Relaxed structures: amorphous SiO2/HfO2 with an oxide layer of 75% Cs and 25% La

Each slab has the added oxide between SiO2 below and HfO2 above. Learned potentials melted, quenched and relaxed it. DFT then relaxed only its middle, for up to 12 steps.

A slab (Cs6Hf24La2O102Si24), relaxed in r2SCAN:
158
Lattice="10.5 0 0 0 10.5 0 0 0 30" pbc="T T F"
O 3.287 2.171 5.328
O 3.533 9.895 5.272
O 1.272 0.677 5.361
O 3.229 7.18 5.622
O 9.991 2.781 5.715
O 2.45 4.68 5.839
Si 2.821 0.724 5.875
O 5.011 3.895 6.016
O 9.232 0.253 6.064
Si 0.002 1.269 6.122
O 7.404 2.807 6.172
Si 3.462 3.5 6.235
Si 3.416 8.642 6.303
Si 2.376 6.126 6.533
Si 8.826 3.444 6.643
O 8.62 5.064 6.742
O 0.836 6.633 6.695
Si 6.089 3.212 7.019
O 1.993 8.897 7.099
O 4.726 8.61 7.236
O 7.237 9.408 7.19
O 6.768 6.92 7.436
Si 8.752 9.887 7.364
O 3.221 0.674 7.482
O 9.786 8.64 7.536
Si 0.744 7.982 7.625
O 0.48 1.343 7.682
O 5.498 1.942 7.842
O 3.233 3.182 7.834
Si 7.53 5.58 7.858
Si 6.188 8.374 7.854
O 3.021 6.167 8.048
O 6.457 4.384 8.071
O 9.069 2.975 8.185
Si 3.953 1.817 8.383
O 8.807 0.345 8.683
Si 9.789 1.639 8.742
O 1.037 7.602 9.163
O 8.016 5.639 9.441
Si 2.443 6.804 9.428
O 6.008 8.485 9.49
O 3.797 1.665 9.902
O 3.485 7.89 9.95
O 0.177 1.783 10.128
O 2.052 5.699 10.486
Si 4.82 8.482 10.633
O 7.35 3.265 10.853
Si 7.572 4.882 10.87
Cs 8.929 8.861 11.237
O 4.459 9.947 11.184
O 7.301 0.566 11.266
Si 3.979 0.976 11.329
O 6.133 5.418 11.413
Si 1.135 1.962 11.465
O 1.962 3.359 11.494
O 2.387 0.899 11.783
Si 6.826 1.957 11.782
O 8.804 5.412 11.825
Si 2.151 4.909 11.883
O 5.056 7.617 11.973
O 5.105 1.872 12.07
O 3.607 5.354 12.496
Si 5.155 6.056 12.558
O 0.085 1.838 12.66
O 0.858 5.316 12.795
Si 9.719 5.365 13.185
Cs 1.929 8.31 13.173
O 7.308 2.334 13.288
O 9.301 4.017 13.95
O 10.154 9.957 13.909
O 5.722 6.092 14.026
Si 10.493 1.004 14.07
O 9.569 6.624 14.156
Si 8.235 2.906 14.495
Cs 7.31 9.708 14.73
O 1.344 1.173 14.947
O 9.242 1.686 14.958
Cs 4.567 2.04 15.373
O 7.189 3.361 15.587
O 1.236 7.771 15.888
Cs 1.286 3.882 16.051
Hf 10.005 6.912 16.224
La 6.381 5.397 16.257
O 4.239 4.689 16.535
La 0.779 9.967 16.498
O 9.072 8.543 16.625
O 9.105 5.176 16.749
Cs 3.736 8.239 17.466
O 2.214 0.232 18.143
O 5.382 6.222 18.314
O 4.99 0.03 18.411
O 10.404 6.921 18.355
O 7.694 10.251 18.445
O 5.067 2.961 18.519
O 10.238 3.03 18.491
O 7.764 3.188 18.508
Hf 3.963 4.747 18.534
O 7.856 6.7 18.507
O 10.178 10.256 18.532
O 2.515 3.194 18.701
Hf 8.97 4.874 18.783
Hf 8.855 8.517 18.813
Hf 3.681 1.434 19.005
Hf 8.793 1.437 18.957
O 2.399 5.826 19.071
O 2.154 8.525 19.9
Hf 1.002 3.04 20.035
Hf 6.342 6.721 20.034
Hf 1.082 6.875 20.032
Hf 6.178 10.123 19.984
Hf 1.133 10.187 20.022
Hf 6.362 3.198 20.08
O 7.47 8.47 20.249
O 7.521 4.938 20.277
O 7.437 1.423 20.37
O 10.418 4.916 20.371
O 2.222 1.362 20.465
O 10.165 1.446 20.503
O 4.913 4.835 20.466
O 5.031 8.386 20.458
O 10.14 8.484 20.481
O 4.936 1.406 20.584
O 0.855 3.164 22.172
O 6.102 3.17 22.155
O 0.854 6.667 22.172
O 6.103 6.671 22.152
O 0.853 10.163 22.169
O 6.101 10.173 22.155
O 3.574 6.67 22.349
O 3.577 3.17 22.354
O 8.829 3.173 22.36
O 8.831 6.674 22.361
O 3.574 10.167 22.35
O 8.827 10.176 22.362
Hf 4.694 1.419 22.636
Hf 4.693 4.922 22.636
Hf 4.693 8.419 22.634
Hf 9.945 1.423 22.656
Hf 9.945 4.922 22.656
Hf 9.945 8.425 22.655
Hf 7.355 3.174 23.743
Hf 7.355 6.674 23.741
Hf 2.112 10.165 23.749
Hf 7.353 10.175 23.744
Hf 2.114 3.166 23.751
Hf 2.113 6.667 23.751
O 0.822 1.416 24.125
O 6.064 1.426 24.112
O 0.817 4.915 24.129
O 6.062 4.927 24.11
O 0.818 8.423 24.128
O 6.062 8.424 24.108
O 3.264 1.416 24.168
O 8.505 1.426 24.178
O 3.26 4.921 24.168
O 8.502 4.924 24.173
O 3.262 8.414 24.168
O 8.502 8.426 24.174

A slab (Cs6Hf24La2O102Si24), relaxed in r2SCAN:
158
Lattice="10.5 0 0 0 10.5 0 0 0 30" pbc="T T F"
O 6.418 1.572 5.202
O 6.151 4.342 5.228
O 4.098 6.416 5.203
O 1.29 6.825 5.248
O 9.166 7.465 5.348
O 8.534 3.008 5.375
O 7.341 9.453 5.509
O 0.769 2.7 5.774
Si 6.956 3.012 5.772
O 10.021 4.987 5.837
Si 5.498 5.743 5.836
O 6.619 6.899 5.779
O 4.811 10.078 5.767
Si 2.75 7.057 5.942
Si 6.309 0.128 5.962
Si 10.364 6.546 5.978
Si 7.791 7.989 6.062
O 2.642 0.963 6.232
Si 9.867 3.431 6.183
O 2.774 8.665 6.173
Si 3.431 10.082 6.596
Si 2.055 2.389 6.73
O 3.116 3.634 6.751
O 5.06 5.32 7.342
O 2.64 6.227 7.336
O 6.863 2.955 7.405
O 6.517 0.387 7.547
O 10.346 6.828 7.589
Si 3.524 4.917 7.695
O 8.091 8.083 7.67
O 9.66 3.035 7.758
O 3.594 10.123 8.203
O 1.585 2.335 8.289
Si 6.589 1.735 8.432
Si 9.029 7.041 8.509
O 8.13 5.674 8.683
O 5.101 2.183 8.95
Si 0.182 2.739 8.961
O 3.538 4.392 9.218
O 7.502 1.419 9.713
Si 3.653 9.798 9.789
O 10.276 1.508 9.915
Si 4.751 3.474 9.85
O 0.208 4.089 9.869
O 6.046 4.418 9.919
O 4.669 8.522 9.93
O 9.499 7.471 9.996
Si 7.257 5.452 10.057
O 2.148 9.423 10.293
O 6.599 6.853 10.566
O 4.136 0.466 10.785
O 6.928 9.527 10.863
Si 5.897 8.266 10.991
Si 7.294 0.584 11.109
O 8.287 4.662 11.065
Si 9.875 4.373 11.249
O 4.281 3.017 11.311
Si 10.13 1.396 11.52
Cs 2.901 6.02 11.53
Si 9.78 7.301 11.631
O 10.483 5.748 11.845
Si 1.583 9.515 11.825
O 8.728 0.676 11.877
O 6.213 1.33 12.032
Si 4.555 1.513 12.008
O 0.548 8.287 11.976
O 0.826 0.465 12.105
O 10.111 2.959 12.092
O 5.208 8.206 12.445
O 8.587 7.481 12.6
O 2.79 9.304 12.854
O 3.923 1.451 13.413
Si 4.005 8.457 13.608
O 3.404 7.048 14.075
Cs 6.791 4.396 14.337
Cs 7.628 9.265 14.496
Cs 1.628 2.689 14.623
O 4.68 9.111 14.886
Cs 0.354 6.793 15.133
O 9.546 4.257 15.698
O 3.918 4.706 15.911
O 6.767 6.803 16.021
La 4.464 7.093 16.324
Cs 5.098 0.924 16.431
O 7.223 3.126 17.207
Hf 9.079 3.876 17.454
O 2.284 6.37 17.52
O 1.372 3.31 17.56
Hf 3.094 4.401 17.602
Hf 7.503 7.245 17.802
O 8.914 8.566 17.899
O 5.934 8.351 18.07
O 4.311 2.896 18.387
O 7.736 5.288 18.399
O 4.813 5.447 18.594
O 10.163 5.257 18.746
O 9.556 2.279 18.836
Hf 6.244 3.798 18.802
O 3.999 9.6 19.016
Hf 1.138 6.711 19.142
O 0.7 8.665 19.057
Hf 0.948 3.045 19.512
O 6.338 1.889 19.581
O 2.26 4.686 19.692
Hf 9.262 8.902 19.933
Hf 5.719 9.084 19.92
O 2.314 1.672 19.973
O 7.801 7.349 19.983
O 7.585 10.177 20.011
Hf 4.312 1.999 20.258
Hf 8.31 1.667 20.365
O 7.696 3.757 20.372
Hf 8.81 5.477 20.359
Hf 3.921 5.764 20.422
O 2.538 7.209 20.403
La 2.294 9.689 20.408
O 10.026 0.249 20.785
O 4.871 3.872 20.841
O 10.194 7.096 20.805
O 10.268 3.876 20.929
O 5.136 7.345 20.85
O 4.909 0.227 20.97
O 3.664 2.03 22.501
O 8.914 2.03 22.504
O 3.664 5.532 22.501
O 8.914 5.53 22.503
O 3.665 9.029 22.5
O 8.915 9.028 22.503
O 0.942 2.027 22.703
O 6.193 2.029 22.699
O 0.942 5.526 22.701
O 6.193 5.528 22.698
O 0.943 9.027 22.7
O 6.192 9.029 22.697
Hf 5.082 0.28 22.985
Hf 10.332 0.275 22.988
Hf 5.081 3.779 22.984
Hf 10.33 3.776 22.989
Hf 5.08 7.279 22.983
Hf 10.33 7.276 22.988
Hf 2.418 2.026 24.088
Hf 7.667 2.027 24.088
Hf 2.418 5.526 24.088
Hf 7.667 5.528 24.088
Hf 2.419 9.025 24.087
Hf 7.666 9.028 24.087
O 1.273 0.275 24.513
O 3.715 0.278 24.457
O 6.522 0.279 24.51
O 8.963 0.277 24.461
O 1.272 3.776 24.516
O 3.713 3.778 24.456
O 6.522 3.78 24.512
O 8.963 3.779 24.462
O 1.274 7.276 24.513
O 3.714 7.279 24.459
O 6.522 7.279 24.51
O 8.963 7.279 24.463

A slab (Cs6Hf24La2O102Si24), relaxed in r2SCAN:
158
Lattice="10.5 0 0 0 10.5 0 0 0 30" pbc="T T F"
O 2.559 4.74 5.086
O 4.433 6.752 5.099
O 5.259 4.156 5.155
O 10.474 4.151 5.423
Si 4.066 5.213 5.533
O 2.59 8.597 5.532
O 5.955 1.586 5.64
O 5.133 9.379 5.595
O 7.864 3.404 5.833
O 10.284 9.016 5.81
Si 4.122 8.143 5.939
Si 6.244 3.152 6.02
Si 1.242 4.993 6.037
O 0.971 6.608 6.069
O 7.634 10.082 6.097
Si 1.165 8.214 6.24
Si 6.064 0.06 6.254
Si 9.262 3.897 6.497
Si 8.955 9.348 6.736
O 3.843 5.244 7.132
O 9.126 5.378 7.139
O 8.441 7.936 7.31
O 4.256 7.725 7.537
O 5.896 3.523 7.566
O 1.379 4.453 7.589
O 9.848 2.943 7.712
O 5.434 0.229 7.754
O 1.408 8.662 7.773
O 6.817 6.023 7.913
O 9.446 10.3 7.95
Si 8.358 6.497 7.989
Si 3.867 6.323 8.326
Si 6.134 4.733 8.627
Si 0.545 3.571 8.686
O 7.342 1.068 9.132
O 2.506 6.551 9.094
Si 5.777 0.695 9.228
Si 1.707 7.951 9.166
Si 8.755 0.31 9.331
O 4.847 5.504 9.345
O 1.457 2.509 9.534
O 8.678 6.433 9.57
O 4.902 1.925 9.822
O 7.038 4.137 9.811
O 0.066 4.68 9.813
O 0.329 7.516 9.795
O 2.59 8.963 10.032
O 9.649 1.402 10.113
O 5.487 9.951 10.232
Si 10.085 6.165 10.324
O 8.47 9.601 10.39
Si 1.739 2.087 11.098
O 2.067 0.523 11.411
Si 4.656 2.347 11.382
Si 7.12 4.201 11.457
Si 9.406 1.959 11.632
O 3.113 2.847 11.56
Si 2.433 9.453 11.551
O 8.344 3.127 11.791
Si 5.293 10.007 11.833
O 5.674 3.456 11.888
O 10.3 6.338 11.914
O 0.43 2.421 12.032
Si 8.3 9.687 12.01
O 7.196 5.533 12.235
O 4.983 1.032 12.299
O 1.307 8.621 12.318
O 3.925 9.203 12.257
O 8.851 0.669 12.488
O 6.713 9.542 12.485
O 9.166 8.574 12.731
Si 0.038 7.664 12.89
Cs 4.385 5.72 13.274
O 0.333 7.338 14.375
O 2.491 3.374 15.436
Cs 10.304 4.678 15.361
Cs 6.034 0.933 15.459
Cs 0.895 1.157 15.538
Cs 2.714 8.037 15.674
Cs 8.789 8.774 16.074
O 4.755 5.526 16.266
La 6.896 4.434 16.587
O 8.111 2.245 16.868
Hf 3.293 4.254 16.923
O 8.164 6.244 16.86
O 1.769 5.835 16.96
O 5.054 2.883 17.298
O 10.134 7.928 18.519
O 2.879 8.082 18.477
O 6.917 8.249 18.479
O 10.205 0.209 18.585
O 3.049 0.322 18.641
O 6.528 0.58 18.613
O 2.809 2.853 18.576
La 4.931 6.915 18.573
Hf 8.537 1.522 18.681
O 10.277 2.726 18.68
O 6.711 5.298 18.702
O 3.193 5.376 18.839
O 10.082 5.416 18.761
Hf 1.356 6.634 18.833
Hf 4.701 1.548 18.884
Hf 8.437 6.748 18.882
Hf 1.328 1.555 19.235
O 8.13 3.017 19.964
Hf 6.682 9.501 20.136
O 4.927 3.024 20.188
Hf 10.069 4.116 20.234
Hf 3.074 9.336 20.17
Hf 10.117 9.281 20.183
Hf 3.083 4.13 20.329
O 4.898 8.428 20.294
Hf 6.549 4.264 20.376
O 1.344 8.198 20.435
O 8.398 8.222 20.453
O 8.394 0.286 20.553
O 4.812 0.382 20.644
O 1.36 5.47 20.629
O 1.353 0.219 20.716
O 1.344 2.942 20.679
O 8.355 5.492 20.699
O 4.898 5.505 20.755
O 3.114 4.383 22.362
O 6.615 4.384 22.362
O 10.116 4.383 22.36
O 3.115 9.632 22.363
O 6.613 9.633 22.363
O 10.117 9.633 22.364
O 3.115 1.658 22.555
O 6.615 1.659 22.558
O 10.112 1.659 22.555
O 3.114 6.91 22.553
O 6.615 6.91 22.557
O 10.114 6.909 22.555
Hf 1.363 0.543 22.845
Hf 4.864 0.543 22.846
Hf 8.364 0.544 22.846
Hf 1.363 5.794 22.844
Hf 4.864 5.794 22.844
Hf 8.364 5.794 22.844
Hf 3.115 3.129 23.945
Hf 6.615 3.13 23.945
Hf 10.114 3.13 23.945
Hf 3.115 8.379 23.946
Hf 6.615 8.38 23.947
Hf 10.116 8.379 23.947
O 1.363 4.424 24.318
O 4.863 4.424 24.318
O 8.366 4.423 24.318
O 1.365 9.674 24.32
O 4.864 9.673 24.321
O 8.364 9.672 24.32
O 1.364 1.982 24.368
O 4.864 1.982 24.371
O 8.364 1.982 24.373
O 1.365 7.231 24.369
O 4.863 7.232 24.37
O 8.365 7.231 24.372

A slab (Cs6Hf24La2O102Si24), relaxed in r2SCAN:
158
Lattice="10.5 0 0 0 10.5 0 0 0 30" pbc="T T F"
O 8.712 0.802 5.121
O 0.924 1.578 5.236
O 3.571 0.845 5.288
O 3.072 6.178 5.277
O 9.361 3.34 5.363
O 2.744 3.464 5.377
O 6.132 10.405 5.519
O 8.337 8.736 5.563
Si 9.87 1.815 5.701
O 0.664 5.128 5.684
O 4.128 8.732 5.747
Si 2.43 1.911 5.805
O 8.807 6.131 5.773
Si 2.249 4.91 5.925
Si 7.721 10.218 5.865
Si 4.583 10.281 6.046
Si 9.651 4.77 6.107
Si 3.612 7.319 6.333
Si 8.448 7.494 6.603
O 4.711 6.505 7.212
O 9.931 1.533 7.304
O 7.008 7.413 7.297
O 2.352 7.602 7.343
O 2.51 1.845 7.432
O 7.852 10.403 7.477
O 4.439 0.126 7.649
O 2.392 4.998 7.55
O 9.295 4.494 7.679
O 9.434 7.773 7.881
O 7.606 2.42 7.973
O 6.715 4.896 8.061
Si 6.062 6.389 8.072
Si 8.604 1.15 8.158
Si 7.96 3.932 8.432
Si 2.115 6.365 8.382
Si 3.667 1.329 8.451
O 4.771 2.489 8.827
O 0.667 6.293 8.979
Si 9.908 7.213 9.305
O 3.09 6.568 9.645
O 5.899 6.946 9.597
O 8.917 0.783 9.692
O 3.02 0.889 9.883
O 2.809 3.829 9.93
O 8.188 3.851 10.034
O 8.934 6.215 10.096
Si 4.349 3.341 10.151
O 10.305 8.424 10.256
O 5.249 4.616 10.435
O 0.225 4.181 10.598
Cs 5.918 9.949 10.646
Si 9.248 4.767 10.847
Si 5.542 6.105 10.943
Si 1.719 3.972 11.129
O 0.529 0.109 11.235
Si 2.811 6.747 11.231
Si 9.48 0.78 11.264
O 4.42 2.354 11.435
Si 3.044 1.382 11.532
O 2.083 8.156 11.488
Si 0.692 9.01 11.477
O 4.341 6.824 11.791
O 1.915 2.575 11.936
O 2.103 5.416 11.872
O 9.357 2.131 12.018
O 6.727 6.031 11.979
O 8.591 10.065 12.02
O 9.077 5.14 12.423
O 3.213 0.196 12.517
O 0.098 8.695 12.96
Si 7.912 6.109 13.075
O 8.249 7.695 13.142
Si 9.037 9.131 13.313
O 7.447 5.543 14.474
Cs 9.758 2.948 14.574
O 8.84 9.753 14.739
Cs 5.876 8.546 14.918
Cs 1.983 9.791 14.991
La 5.512 4.361 15.383
O 4.237 2.495 15.941
O 4.355 6.247 16.188
Cs 9.419 6.953 16.619
O 6.967 3.793 16.859
Cs 7.766 0.497 17.34
O 1.959 0.772 17.477
O 6.993 8.184 17.492
Hf 3.318 2.258 17.604
O 2.174 3.804 17.738
O 1.93 7.863 17.782
Hf 3.688 6.942 17.865
O 4.556 8.507 18.947
O 4.856 2.493 18.964
La 6.657 4.082 19.036
O 5.148 5.941 19.111
Hf 1.098 0.573 19.243
O 10.491 2.437 19.208
Hf 6.526 7.647 19.231
O 10.328 9.37 19.21
O 2.628 5.927 19.295
O 0.159 5.802 19.379
O 7.896 6.176 19.519
Hf 1.425 4.106 19.572
Hf 1.282 7.706 19.71
O 2.447 1.98 19.839
O 2.279 9.664 20.057
O 8.252 0.851 20.318
O 7.476 8.82 20.441
O 8.203 3.922 20.751
Hf 9.292 5.694 20.84
Hf 9.376 2.324 20.899
Hf 4.115 2.424 20.866
Hf 3.996 5.826 20.898
Hf 4.034 9.164 20.863
Hf 9.159 9.583 20.873
O 2.831 4.127 21.022
O 2.715 7.503 21.171
O 4.853 0.531 21.271
O 5.318 4.091 21.305
O 10.267 7.627 21.267
O 0.142 0.628 21.356
O 0.151 4.102 21.358
O 5.283 7.519 21.351
O 4.092 2.323 23
O 9.346 2.341 22.999
O 4.097 5.812 23.006
O 9.349 5.841 22.998
O 4.091 9.336 23.009
O 9.344 9.33 23.007
O 1.369 2.334 23.201
O 6.621 2.332 23.187
O 1.376 5.835 23.198
O 6.622 5.829 23.189
O 1.37 9.332 23.214
O 6.616 9.333 23.203
Hf 0.257 0.584 23.492
Hf 5.5 0.584 23.489
Hf 0.257 4.087 23.485
Hf 5.501 4.079 23.483
Hf 0.257 7.582 23.497
Hf 5.508 7.578 23.487
Hf 2.841 2.33 24.588
Hf 8.085 2.337 24.58
Hf 2.84 5.826 24.59
Hf 8.09 5.832 24.58
Hf 2.841 9.33 24.597
Hf 8.088 9.334 24.588
O 1.69 0.585 25.022
O 4.131 0.583 24.966
O 6.938 0.59 25.013
O 9.377 0.591 24.954
O 1.687 4.085 25.018
O 4.13 4.07 24.96
O 6.936 4.083 25.009
O 9.377 4.091 24.95
O 1.692 7.577 25.027
O 4.132 7.574 24.954
O 6.941 7.58 25.011
O 9.38 7.583 24.963

A slab (Cs6Hf24La2O102Si24), relaxed in r2SCAN:
158
Lattice="10.5 0 0 0 10.5 0 0 0 30" pbc="T T F"
O 4.519 5.859 5.075
O 6.736 7.377 5.214
O 4.384 8.617 5.176
O 4.951 3.143 5.409
O 5.227 0.574 5.611
O 8.844 5.83 5.552
Si 5.155 7.275 5.598
O 8.979 3.137 5.751
O 2.621 10.382 5.864
O 0.638 4.596 6.008
Si 4.517 4.554 6.066
Si 8.043 7.101 6.148
Si 4.161 9.939 6.083
O 9.036 8.365 6.21
O 8.569 0.456 6.257
O 1.422 2.11 6.319
Si 9.541 4.578 6.268
Si 5.426 1.963 6.426
Si 8.461 1.982 6.773
O 3.075 4.313 6.759
Si 1.598 0.597 6.899
Si 1.624 3.633 6.873
O 6.899 2.22 6.992
Si 9.264 9.726 7.047
O 0.322 10.137 7.092
O 5.689 4.797 7.173
O 5.017 7.252 7.224
O 7.51 6.721 7.646
O 4.37 9.854 7.722
O 4.508 1.939 7.78
O 9.303 4.631 7.901
Si 6.006 6.187 7.945
O 9.339 2.092 8.154
O 2.257 0.732 8.378
O 1.1 3.578 8.426
O 8.564 9.489 8.514
Si 3.866 0.668 8.564
Si 10.008 3.449 8.786
O 5.869 6.011 9.544
O 6.271 9.126 9.911
Si 7.867 9.113 9.903
Cs 2.215 6.361 10.04
O 4.196 0.93 10.11
O 9.937 3.576 10.368
O 8.382 7.646 10.415
O 3.673 8.639 10.545
O 7.464 4.128 10.559
O 4.609 4.167 10.713
Si 6.041 4.927 10.763
O 8.445 10.213 10.943
Si 5.11 8.901 11.077
O 0.451 0.592 11.282
O 2.293 2.814 11.335
Si 8.863 4.197 11.417
Si 4.192 0.866 11.737
O 9.451 5.717 11.759
Si 9.025 7.308 11.861
Si 9.737 10.188 11.898
Si 3.664 3.585 11.958
Si 1.52 1.568 12.068
O 5.6 7.802 12.149
O 10.098 8.564 12.131
O 5.248 10.228 12.109
O 6.349 5.436 12.276
O 2.738 0.547 12.442
O 4.613 2.288 12.412
O 8.856 3.22 12.712
O 3.329 4.666 13.028
Si 6.418 6.841 13.136
O 7.993 7.383 13.097
O 9.256 0.484 13.234
O 0.705 2.17 13.352
Si 9.579 2.063 13.672
Cs 3.163 7.856 14.323
O 5.948 6.776 14.615
Cs 5.958 3.745 14.895
Cs 6.503 9.937 15.035
O 9.145 2.206 15.174
Cs 1.822 4.397 15.567
Cs 8.192 6.456 16.569
O 4.173 9.234 16.82
O 4.101 2.943 16.903
La 9.75 0.773 17.118
O 0.943 9.643 17.178
O 4.4 6.046 17.359
O 8.069 9.617 17.422
La 3.054 0.883 17.519
O 0.998 2.339 17.494
Hf 4.397 7.837 18.125
Hf 4.386 4.226 18.43
O 2.347 4.917 18.689
O 6.43 5.088 18.782
O 9.63 7.518 18.937
O 2.575 7.573 18.932
O 9.204 2.184 18.966
O 6.156 2.587 18.998
O 9.633 4.726 18.968
O 6.256 7.816 18.977
Hf 0.906 8.769 18.988
Hf 0.96 3.535 19.182
O 2.883 2.584 19.275
Hf 8.043 8.887 19.259
Hf 7.829 3.779 19.467
O 9.86 10.034 19.542
O 1.971 10.334 19.559
O 4.479 0.272 19.675
O 4.383 5.121 20.358
O 7.561 10.485 20.41
Hf 5.972 1.284 20.479
Hf 2.627 6.21 20.524
Hf 6.114 6.361 20.541
Hf 9.379 1.113 20.634
Hf 9.707 6.199 20.558
Hf 2.835 1.206 20.671
O 0.918 5.035 20.802
O 0.789 2.146 20.888
O 7.886 5.151 20.902
O 4.391 7.524 21.015
O 0.869 7.639 20.965
O 7.924 7.651 21.015
O 7.842 2.461 21.104
O 4.444 2.352 21.233
O 2.631 1.194 22.723
O 6.123 1.192 22.725
O 9.618 1.191 22.725
O 2.628 6.45 22.698
O 6.121 6.445 22.703
O 9.62 6.446 22.699
O 2.628 3.72 22.908
O 6.123 3.718 22.919
O 9.624 3.717 22.914
O 2.63 8.977 22.897
O 6.133 8.975 22.9
O 9.628 8.975 22.898
Hf 0.876 2.606 23.206
Hf 4.375 2.602 23.211
Hf 7.873 2.604 23.212
Hf 0.878 7.86 23.177
Hf 4.38 7.857 23.178
Hf 7.878 7.857 23.181
Hf 2.627 5.198 24.287
Hf 6.123 5.198 24.294
Hf 9.625 5.198 24.29
Hf 2.631 10.436 24.301
Hf 6.13 10.436 24.304
Hf 9.628 10.436 24.302
O 0.875 6.49 24.649
O 0.877 1.231 24.676
O 4.377 1.23 24.685
O 7.873 1.232 24.686
O 4.372 4.048 24.731
O 0.877 4.05 24.724
O 7.875 4.051 24.729
O 4.373 6.49 24.656
O 7.873 6.49 24.657
O 0.88 9.288 24.715
O 4.381 9.286 24.715
O 7.882 9.287 24.72

A slab (Cs6Hf24La2O102Si24), relaxed in r2SCAN:
158
Lattice="10.5 0 0 0 10.5 0 0 0 30" pbc="T T F"
O 7.79 6.24 5.116
O 10.41 6.859 5.106
O 4.939 6.402 5.168
O 6.233 4.165 5.341
O 9.533 4.225 5.446
O 2.525 7.428 5.491
O 0.733 9.463 5.477
O 2.498 0.951 5.656
O 7.831 2.153 5.738
Si 6.339 5.727 5.671
Si 9.263 5.832 5.698
O 10.414 1.648 5.762
Si 0.988 7.881 5.826
O 5.089 1.95 5.9
Si 1.001 0.464 6.104
Si 6.422 2.822 6.208
Si 9.294 2.764 6.172
Si 3.802 6.824 6.283
Si 3.625 1.691 6.567
O 2.949 3.075 7.054
O 4.55 7.909 7.248
O 3.467 5.588 7.316
O 6.349 5.993 7.278
O 9.305 6.053 7.323
O 0.857 7.606 7.429
O 0.977 0.293 7.71
O 1.061 4.887 7.665
O 3.947 0.714 7.801
O 9.174 3.035 7.795
O 6.599 3.22 7.795
O 7.126 8.416 7.753
Si 2.572 4.368 7.928
Si 5.906 7.375 7.983
Si 0.24 6.236 8.058
O 9.079 9.995 8.441
O 6.504 0.295 8.546
Si 7.905 3.385 8.773
Si 7.565 9.588 8.772
Si 4.972 0.572 9.013
Si 0.061 10.415 8.953
O 2.67 4.1 9.524
O 8.103 4.853 9.553
O 0.266 6.455 9.64
O 5.649 7.135 9.558
O 0.809 9.252 9.819
O 0.053 1.208 9.917
O 4.923 1.886 9.912
O 4.553 9.754 9.873
O 7.721 2.41 10.065
O 7.451 8.968 10.29
O 2.708 1.272 10.738
Si 6.431 7.785 10.806
Si 1.163 1.397 11.083
Si 2.292 3.944 11.104
Si 8.143 5.264 11.138
Si 0.465 6.31 11.226
Si 1.276 9.134 11.36
Si 4.267 9.535 11.446
Si 4.35 1.915 11.456
O 1.002 2.973 11.507
O 7.322 6.635 11.487
O 1.777 5.427 11.605
O 2.829 8.811 11.64
Si 7.385 2.485 11.704
O 9.631 5.585 11.741
O 3.568 3.347 11.897
O 0.523 7.794 11.936
O 5.422 8.441 11.905
O 0.844 0.056 12.089
O 5.829 2.321 12.129
O 7.61 4.097 12.074
O 4.368 0.4 12.297
O 8.356 1.587 12.559
Cs 8.496 9.544 13.231
Cs 9.988 3.522 14.125
Cs 2.205 10.285 15.058
Cs 6.35 1.666 15.689
O 0.63 1.8 16.366
Cs 6.462 5.591 16.405
O 8.428 3.312 16.535
O 3.944 0.837 16.864
Cs 0.796 7.221 17.141
La 2.718 2.762 17.329
O 4.217 4.526 17.538
Hf 9.862 2.711 17.608
O 0.686 4.269 17.688
La 4.327 10.296 18.969
O 6.408 1.05 19.144
O 9.587 1.07 19.073
O 2.188 1.138 19.158
O 2.225 8.917 19.21
O 6.353 8.909 19.243
O 2.467 6.185 19.264
O 6.163 6.207 19.255
O 9.514 6.169 19.319
O 9.583 9.014 19.341
O 6.161 3.739 19.443
O 2.59 3.686 19.518
O 9.41 3.654 19.455
Hf 4.361 4.952 19.532
Hf 0.834 4.973 19.708
Hf 7.839 10.242 19.742
Hf 0.759 10.263 19.764
Hf 7.782 5.045 19.876
O 4.311 1.246 20.814
Hf 6.066 2.306 20.838
Hf 2.579 7.614 20.819
Hf 6.009 7.649 20.832
Hf 2.583 2.276 20.936
Hf 9.561 7.59 20.893
Hf 9.542 2.318 20.987
O 4.308 6.463 20.957
O 0.79 6.493 21.119
O 0.739 1.162 21.229
O 7.874 1.162 21.196
O 7.795 6.486 21.234
O 4.298 8.924 21.242
O 0.755 3.717 21.33
O 4.347 3.711 21.328
O 7.827 3.718 21.413
O 0.781 9.002 21.366
O 7.834 9.001 21.357
O 2.557 2.57 23.016
O 6.055 2.569 23.016
O 9.556 2.569 23.017
O 2.554 7.819 23.017
O 6.056 7.82 23.019
O 9.556 7.82 23.019
O 2.559 5.095 23.209
O 6.056 5.094 23.212
O 9.557 5.093 23.215
O 2.557 10.345 23.212
O 6.058 10.344 23.212
O 9.556 10.344 23.216
Hf 0.808 3.981 23.5
Hf 4.307 3.98 23.501
Hf 7.805 3.981 23.501
Hf 0.807 9.23 23.503
Hf 4.306 9.232 23.501
Hf 7.806 9.23 23.506
Hf 2.558 1.317 24.599
Hf 6.057 1.315 24.599
Hf 9.556 1.316 24.601
Hf 2.558 6.565 24.599
Hf 6.056 6.565 24.602
Hf 9.557 6.565 24.602
O 0.807 0.168 25.026
O 4.308 0.168 25.026
O 7.806 0.168 25.03
O 0.807 2.607 24.97
O 4.306 2.609 24.972
O 7.802 2.607 24.971
O 0.81 5.415 25.025
O 4.307 5.418 25.028
O 7.805 5.419 25.026
O 0.807 7.855 24.974
O 4.303 7.859 24.971
O 7.806 7.858 24.977
